Relaxed surfaces of ZnTeCdBiSnSb (P3m1)

Miller indices refer to the conventional cell with roughly a = 4.5 Å, c = 11.2 Å. A slab's termination, or an adsorbate's site, needn't be the most stable one. Unless it was free, the lattice is the bulk crystal's, which may come from another functional.

A (0001) slab (1 Bi, 1 Cd, 1 Sb, 1 Sn, 1 Te and 1 Zn atoms), relaxed in r2SCAN+rVV10 with the first 2 atoms held:
6
Lattice="4.5321 0 0 -2.266 3.9249 0 0 0 22.8754" pbc="T T F"
Bi 0 2.617 11.13
Sn 2.266 1.308 12.449
Te 0 0 7.284
Cd 0 2.617 8.049
Zn 0 0 15.313
Sb 2.266 1.308 15.281

A (0001) slab (1 Bi, 1 Cd, 1 Sb, 1 Sn, 1 Te and 1 Zn atoms), relaxed in r2SCAN+rVV10 with the first 2 atoms held:
6
Lattice="4.5321 0 0 -2.266 3.9249 0 0 0 22.7019" pbc="T T F"
Sb 2.266 1.308 11.318
Zn 0 0 11.745
Bi 0 2.617 7.176
Sn 2.266 1.308 8.518
Te 0 0 14.691
Cd 0 2.617 15.305

A (10-10) slab (8 Bi, 8 Cd, 8 Sb, 8 Sn, 8 Te and 8 Zn atoms), relaxed in r2SCAN+rVV10 with the first 16 atoms held:
48
Lattice="9.0641 0 0 0 11.1953 0 0 0 28.8513" pbc="T T F"
Cd 0 3.717 12.463
Cd 4.532 3.717 12.463
Bi 0 6.671 12.463
Bi 4.532 6.671 12.463
Sn 2.266 7.989 13.771
Sn 6.798 7.989 13.771
Sb 2.266 10.759 13.771
Sb 6.798 10.759 13.771
Te 0 2.77 15.08
Te 4.532 2.77 15.08
Zn 0 11.186 15.08
Zn 4.532 11.186 15.08
Cd 2.266 3.717 16.388
Cd 6.798 3.717 16.388
Bi 2.266 6.671 16.388
Bi 6.798 6.671 16.388
Te 9.05 3.045 6.947
Te 4.517 3.074 6.93
Bi 2.248 6.975 8.089
Bi 6.79 6.973 8.085
Zn 4.512 0.983 8.223
Zn 9.023 0.981 8.281
Cd 2.25 4.097 8.402
Cd 6.784 4.097 8.398
Sn 4.521 7.762 9.697
Sn 9.048 7.773 9.706
Sb 4.491 10.56 10.137
Sb 9.027 10.56 10.202
Te 2.265 2.874 11.049
Te 6.794 2.876 11.049
Zn 2.244 0.168 11.219
Zn 6.735 0.172 11.202
Sn 0.019 7.935 17.74
Sb 8.995 10.709 17.678
Sn 4.543 7.874 17.776
Sb 4.627 10.664 17.758
Zn 2.199 0.236 18.626
Te 6.977 2.726 19.061
Te 2.212 2.88 19.088
Zn 6.872 11.067 19.199
Cd 4.648 4.005 19.704
Cd 9.034 4.465 19.8
Bi 4.774 6.721 20.429
Bi 0.114 7.182 20.534
Sb 3.497 10.546 20.805
Sb 6.19 10.7 21.697
Sn 2.633 8.063 21.9
Sn 6.8 7.907 22.229

A (01-13) slab (5 Bi, 5 Cd, 5 Sb, 5 Sn, 5 Te and 5 Zn atoms), relaxed in r2SCAN+rVV10 with the first 12 atoms held:
30
Lattice="4.5321 0 0 -2.266 16.2474 0 0 0 27.3389" pbc="T T F"
Te 0 1.909 11.216
Cd 2.266 3.51 11.431
Sn 2.266 10.246 11.941
Bi 0 8.389 11.996
Sb 0 14.998 12.639
Zn 2.266 16.241 13.231
Te 2.266 4.753 13.921
Cd 0 6.354 14.136
Sn 0 13.09 14.646
Bi 2.266 11.233 14.7
Sb 0 1.595 15.343
Zn 2.266 2.838 15.935
Sb 0 9.228 7.494
Te 0 15.13 8.165
Zn 2.266 10.189 8.318
Cd 0 0.098 9.138
Bi 2.266 5.294 9.065
Sn 0 7.111 9.329
Sb 2.266 12.225 10.003
Zn 0 13.588 10.355
Te 0 7.632 16.678
Cd 2.266 9.273 17.013
Bi 0 14.248 17.326
Sn 2.266 16.111 17.498
Zn 0 5.352 18.001
Sb 2.266 4.145 18.211
Cd 0 11.856 18.883
Te 2.266 10.439 19.566
Bi 0 0.449 20.332
Sn 2.266 2.35 20.38

A (11-20) slab (5 Bi, 5 Cd, 5 Sb, 5 Sn, 5 Te and 5 Zn atoms), relaxed in r2SCAN+rVV10:
30
Lattice="7.8498 0 0 0 11.1953 0 0 0 23.5241" pbc="T T F"
Te 0.051 2.778 6.947
Bi 2.46 6.905 6.933
Sb 5.188 10.724 7.035
Sn 4.973 8.116 7.701
Zn 7.56 0.278 7.83
Cd 2.342 4.16 7.773
Cd 6.721 3.487 9.338
Te 4.046 2.648 9.409
Bi 6.61 6.527 9.493
Sn 1.369 7.878 9.47
Zn 4.043 11.075 9.487
Sb 1.435 10.657 9.565
Te 0.109 2.766 11.762
Cd 2.821 3.524 11.762
Bi 2.667 6.548 11.762
Sn 5.291 7.873 11.762
Sb 5.334 10.655 11.762
Zn 0.095 11.179 11.762
Bi 6.61 6.527 14.031
Sb 1.435 10.657 13.959
Zn 4.043 11.075 14.037
Te 4.046 2.648 14.115
Sn 1.369 7.878 14.054
Cd 6.721 3.487 14.186
Zn 7.56 0.278 15.694
Cd 2.342 4.16 15.751
Sn 4.973 8.116 15.823
Sb 5.188 10.724 16.489
Te 0.051 2.778 16.577
Bi 2.46 6.905 16.591
